Relaxed structures from a DFT study of Bi on B's site in free-standing monolayer h-BN

They can include metastable forms and reference structures, such as a clean host or a free molecule. Learned potentials proposed many of the starting structures, and made any amorphous part.

A slab (B80BiN81, charge -1, net moment 1 μB), relaxed in rev-vdW-DF2:
162
Lattice="22.5838 0 0 -11.2919 19.5581 0 0 0 16" pbc="T T F"
B -1.255 10.863 6.649
B 1.255 10.863 6.65
N -1.255 12.313 6.623
N 1.255 12.313 6.624
B -2.511 13.038 6.645
B 0 13.038 6.616
B 2.511 13.038 6.646
N -2.511 14.487 6.647
N 0 14.487 6.612
N 2.511 14.487 6.647
B -1.256 15.212 6.632
B 1.256 15.212 6.631
N -1.256 16.66 6.649
N 1.256 16.66 6.648
B 10.036 -0.001 6.722
B 12.548 -0.001 6.72
N -1.254 7.965 6.744
N 1.255 7.965 6.745
B -2.508 8.688 6.725
B 0 8.687 6.712
B 2.508 8.688 6.727
N -5.02 10.141 6.733
N -2.51 10.14 6.677
N 0 10.139 6.657
N 2.51 10.14 6.679
N 5.02 10.141 6.736
B -3.765 10.865 6.693
B 3.765 10.865 6.695
N -3.766 12.314 6.678
N 3.766 12.314 6.68
B -5.022 13.041 6.733
B 5.022 13.041 6.734
N -5.021 14.488 6.748
N 5.021 14.488 6.748
B -3.768 15.213 6.704
B 3.768 15.213 6.703
N -3.766 16.66 6.729
N 3.766 16.66 6.727
B -2.513 17.385 6.699
B 0 17.385 6.658
B 2.513 17.385 6.697
N -2.509 18.833 6.732
N 0 18.833 6.688
N 2.51 18.833 6.73
B 7.525 -0.002 6.814
B 15.059 -0.002 6.81
N 7.526 1.448 6.849
N 10.036 1.448 6.755
N 12.548 1.448 6.753
N 15.058 1.448 6.845
B 8.778 2.171 6.806
B 11.292 2.172 6.762
B 13.806 2.171 6.803
N 8.782 3.621 6.822
N 11.292 3.621 6.786
N 13.802 3.621 6.819
B 10.036 4.345 6.805
B 12.548 4.345 6.803
N 7.527 5.794 6.837
N 10.037 5.795 6.814
N 12.547 5.795 6.813
N 15.057 5.794 6.834
B -3.76 6.515 6.836
B -1.253 6.512 6.835
B 1.253 6.512 6.836
B 3.76 6.515 6.838
B 6.269 6.516 6.832
B 8.78 6.519 6.822
B 11.292 6.52 6.818
B 13.803 6.519 6.821
B 16.315 6.516 6.829
N -3.764 7.967 6.764
N 3.764 7.967 6.767
N 6.273 7.968 6.796
N 8.783 7.969 6.823
N 11.292 7.97 6.835
N 13.801 7.97 6.821
N 16.311 7.968 6.793
B -5.017 8.691 6.762
B 5.017 8.691 6.765
B 7.527 8.694 6.809
B 10.037 8.696 6.843
B 12.547 8.696 6.842
B 15.057 8.694 6.807
N 7.529 10.144 6.812
N 15.055 10.144 6.81
B -6.274 10.868 6.773
B 6.274 10.868 6.776
N -6.275 12.316 6.782
N 6.275 12.316 6.784
B -5.023 17.385 6.831
B 5.023 17.385 6.828
B 6.266 2.169 6.948
B 16.318 2.169 6.944
N 6.273 3.62 6.926
N 16.311 3.62 6.922
B 7.523 4.343 6.859
B 15.061 4.343 6.856
B 17.574 4.338 6.948
N -2.51 5.795 6.882
N 0 5.793 6.888
N 2.511 5.795 6.884
N 5.017 5.792 6.869
N 17.567 5.792 6.865
N 10.038 10.145 6.877
N 12.546 10.145 6.876
B 8.784 10.873 6.867
B 11.292 10.874 6.915
B 13.8 10.873 6.865
N 8.785 12.32 6.915
N 13.799 12.32 6.914
B -7.53 13.044 6.869
B 7.53 13.044 6.87
N -7.529 14.487 6.917
N 7.529 14.487 6.916
B -6.277 15.215 6.854
B 6.277 15.215 6.852
N -6.272 16.659 6.907
N 6.272 16.659 6.904
N -5.015 18.832 6.871
N 5.015 18.832 6.867
B -2.505 4.343 7.021
B 0 4.338 7.049
B 2.505 4.343 7.023
B 5.01 4.338 6.952
N 11.292 12.318 6.994
B 10.04 13.053 7.017
B 12.544 13.053 7.017
B -6.269 19.555 7.032
B 6.27 19.555 7.027
N 5.022 1.448 7.073
N 17.562 1.448 7.069
N -1.263 3.633 7.125
N 1.264 3.633 7.126
N 3.765 3.618 7.064
N 18.819 3.618 7.061
N 10.039 14.493 7.142
N 12.545 14.493 7.143
B -8.781 15.215 7.082
B 8.782 15.215 7.081
B -7.525 17.384 7.101
B 7.525 17.384 7.097
B 3.752 2.163 7.207
B 18.831 2.163 7.203
N -8.771 16.646 7.206
N 8.771 16.646 7.203
N -7.5 18.829 7.176
N 7.501 18.829 7.172
B 11.292 15.235 7.292
B -1.237 2.189 7.434
B 1.237 2.189 7.436
N 2.526 1.45 7.474
N 20.057 1.45 7.471
N 11.292 16.655 7.584
B -9.987 17.365 7.622
B 9.987 17.365 7.621
B -8.73 19.537 7.564
B 8.73 19.537 7.561
N 0 1.57 7.69
N -9.817 18.726 8
N 9.816 18.727 7.998
Bi 11.291 19.507 9.387
